Relaxed surfaces of BiV3O9 (C2/m)

Miller indices refer to the conventional cell with roughly a = 9.7 Å, b = 10.7 Å, c = 7.0 Å, beta = 111.0°. A slab's termination, or an adsorbate's site, needn't be the most stable one. Unless it was free, the lattice is the bulk crystal's, which may come from another functional.

A (11-1) slab (4 Bi, 36 O and 12 V atoms), relaxed in r2SCAN+rVV10:
52
Lattice="7.086 0 0 -2.6359 8.29 0 0 0 25.6317" pbc="T T F"
O 6.203 1.434 6.51
O 2.658 7.245 7.505
V 6.16 0.525 7.801
O 1.699 4.733 8.004
O 0.028 6.834 8.116
O 0.744 0.221 8.355
V 1.656 6.308 8.543
O 5.337 4.656 8.939
O 5.357 1.36 9.039
Bi 1.566 2.885 9.237
V -0.803 7.684 9.513
O 2.965 5.913 9.942
O 3.472 3.289 10.137
V 4.454 4.885 10.22
O 0.988 7.068 10.201
O 2.274 0.918 10.28
O -1.757 6.774 10.491
O 0.873 4.168 10.757
Bi 4.389 1.366 11.046
O -0.453 2.093 11.66
O 5.4 4.412 11.704
V 1.852 6.242 11.672
V 0.022 3.564 12.191
O 3.12 5.122 12.346
O 2.307 7.639 12.377
O 0.523 5.754 12.635
O 3.927 2.536 12.997
O 2.143 0.651 13.255
O 1.33 3.168 13.286
V 4.428 4.726 13.441
O -0.95 3.878 13.928
V 2.598 2.048 13.96
O 4.903 6.197 13.971
Bi 0.061 6.924 14.586
O 3.577 4.122 14.874
O 6.207 1.516 15.141
O 3.462 1.222 15.431
V -0.004 3.405 15.412
O 2.176 7.372 15.352
O 0.978 5.001 15.495
O 1.485 2.377 15.69
V 5.253 0.606 16.119
Bi 2.884 5.405 16.394
O -0.907 6.93 16.592
O -0.887 3.634 16.693
V 2.794 1.982 17.089
O 3.706 8.069 17.277
O 4.422 1.456 17.515
O 2.752 3.557 17.627
V -1.71 7.765 17.83
O 1.792 1.045 18.126
O -1.753 6.856 19.122

A (11-1) slab (4 Bi, 36 O and 12 V atoms), relaxed in r2SCAN+rVV10:
52
Lattice="7.086 0 0 -2.6359 8.29 0 0 0 27.5102" pbc="T T F"
O 5.05 6.138 7.795
O 4.043 3.645 8.024
O 2.359 5.991 8.312
V 4.123 5.213 8.674
O 0.909 3.644 9.033
Bi 4.154 1.755 9.156
O 6.083 2.124 9.794
V 1.88 6.332 9.913
O 5.409 4.657 10.017
V -0.129 3.579 10.227
O 1.731 7.948 10.298
O 3.401 5.722 10.511
O 0.597 5.555 10.762
O 3.546 2.748 10.942
O 2.04 0.713 11.663
O 0.978 3.083 11.672
V 4.543 4.844 11.799
V 2.454 2.192 12.192
O 5.801 3.709 12.237
O -1.943 6.254 12.428
Bi 0.13 6.976 12.671
O 6.379 1.162 12.786
O 3.265 4.416 12.873
O 3.775 1.534 13.546
V -0.038 3.308 13.531
O 2.334 7.316 13.665
O 0.398 4.968 13.845
V 5.405 0.686 13.979
O 1.592 2.46 13.964
O -0.534 7.868 14.637
O 6.075 2.832 14.724
Bi 2.602 5.307 14.84
O 4.674 6.03 15.082
O 6.653 0.285 15.273
V 2.914 1.801 15.318
V -1.812 7.439 15.711
O 4.389 0.911 15.838
O 3.327 3.281 15.847
O 1.821 1.246 16.569
O 2.135 6.729 16.749
O -0.669 6.562 16.999
O 1.001 4.336 17.213
V 5.496 0.415 17.283
O 4.408 7.626 17.493
V 0.851 5.952 17.598
O 6.37 1.87 17.716
Bi 1.213 2.239 18.354
O 4.459 0.35 18.477
V -1.391 7.071 18.836
O 0.373 6.293 19.199
O 1.325 0.349 19.486
O 4.768 6.146 19.715

A (20-1) slab (6 Bi, 54 O and 18 V atoms), relaxed in r2SCAN+rVV10:
78
Lattice="8.6989 0 0 2.1796 8.4215 0 0 0 29.2478" pbc="T T F"
O 7.84 6.069 7.498
O 4.034 1.039 7.725
O 2.017 3.645 7.725
O 8.491 2.584 8.895
O 4.629 7.573 8.895
V 3.533 0.466 9.102
V 1.336 3.303 9.102
V 7.78 6.023 9.062
O 6.414 4.965 9.493
O 9.293 5.092 9.497
O 7.258 7.721 9.497
O 2.443 1.892 9.704
Bi 6.736 2.76 10.14
Bi 4.36 5.829 10.14
O 4.309 1.059 10.81
O 2.105 3.906 10.81
O 8.399 6.502 11.218
O 4.66 3.608 11.306
O 6.862 0.718 11.417
V 3.322 2.572 11.352
V 9.835 5.43 11.399
O 2.415 6.463 11.417
V 7.721 8.161 11.399
O 7.958 3.619 11.642
O 5.497 6.798 11.642
O 1.008 0.78 11.787
O 2.894 2.24 12.898
O 9.642 4.985 13.031
O 7.242 8.086 13.031
V 1.183 0.916 13.346
V 7.729 3.761 13.387
V 5.578 6.54 13.387
O 6.949 5.379 13.514
O 6.459 2.78 13.62
O 4.31 5.557 13.62
O 9.095 2.477 13.923
O 4.677 8.184 13.923
O 10.696 8.28 13.929
Bi 6.475 0.575 14.624
Bi 2.179 6.124 14.624
O 8.257 4.222 15.325
O 8.836 6.841 15.319
O 6.156 6.936 15.325
O 4.344 1.142 15.628
O 2.194 3.919 15.628
O 1.705 1.32 15.734
V 3.076 0.159 15.86
V 0.924 2.938 15.86
V 7.471 5.783 15.902
O 7.71 1.714 16.217
O 3.591 7.035 16.217
O 5.76 4.459 16.35
O 7.646 5.919 17.461
O 9.394 3.08 17.606
O 5.336 8.323 17.606
O 6.239 0.236 17.831
V 7.517 1.269 17.849
O 1.792 5.981 17.831
V 3.112 6.96 17.849
O 3.993 3.091 17.942
V 5.331 4.127 17.895
O 0.255 0.197 18.03
O 6.548 2.793 18.438
O 4.345 5.64 18.438
Bi 4.294 0.87 19.108
Bi 1.918 3.939 19.108
O 6.21 4.807 19.544
O 8.059 1.607 19.75
O 2.24 1.734 19.755
O 3.575 7.399 19.75
V 7.317 3.396 20.146
V 5.121 6.233 20.146
V 0.873 0.676 20.186
O 8.861 4.115 20.353
O 6.204 7.548 20.353
O 6.637 3.054 21.523
O 4.619 5.66 21.523
O 0.813 0.63 21.75

A (110) slab (4 Bi, 36 O and 12 V atoms), relaxed in r2SCAN+rVV10:
52
Lattice="7.058 0 0 1.7253 6.8727 0 0 0 27.8669" pbc="T T F"
O 4.518 2.15 6.987
O 7.884 5.293 7.414
O 6.979 2.822 7.792
V 5.234 2.312 8.383
V 7.223 4.41 8.536
O 5.171 4.034 8.96
Bi 1.841 1.565 9.229
O 6.441 1.099 9.516
O 4.028 1.552 9.46
O 6.535 5.803 9.649
O 3.668 6.202 9.636
O 1.447 3.832 9.683
V 4.753 5.212 10.387
V 5.459 0.294 10.689
O 1.979 1.73 11.444
O 3.78 4.287 11.426
O 6.268 3.996 11.647
O 8.322 6.325 11.552
O 5.411 6.52 11.572
O 4.977 1.606 11.884
Bi 1.539 4.12 11.875
V 3.099 1.022 12.619
V 5.501 3.065 12.856
O 6.804 2.41 13.587
O 3.68 2.51 13.643
O 2.211 0.248 13.698
O 5.103 4.363 14.224
O 6.572 6.625 14.169
O 1.98 4.463 14.28
V 3.283 3.808 15.01
V 5.684 5.851 15.248
Bi 7.244 2.753 15.992
O 3.806 5.266 15.983
O 2.516 2.877 16.22
O 3.373 0.353 16.295
O 0.461 0.547 16.315
O 5.003 2.586 16.441
O 6.805 5.143 16.423
V 3.325 6.578 17.178
V 4.03 1.66 17.48
O 5.115 0.671 18.231
O 2.248 1.07 18.218
O 7.336 3.041 18.184
O 4.755 5.321 18.406
O 2.342 5.773 18.351
Bi 6.943 5.307 18.638
O 3.612 2.838 18.907
V 1.56 2.463 19.331
V 3.55 4.561 19.484
O 1.804 4.051 20.075
O 0.899 1.579 20.453
O 4.266 4.723 20.879
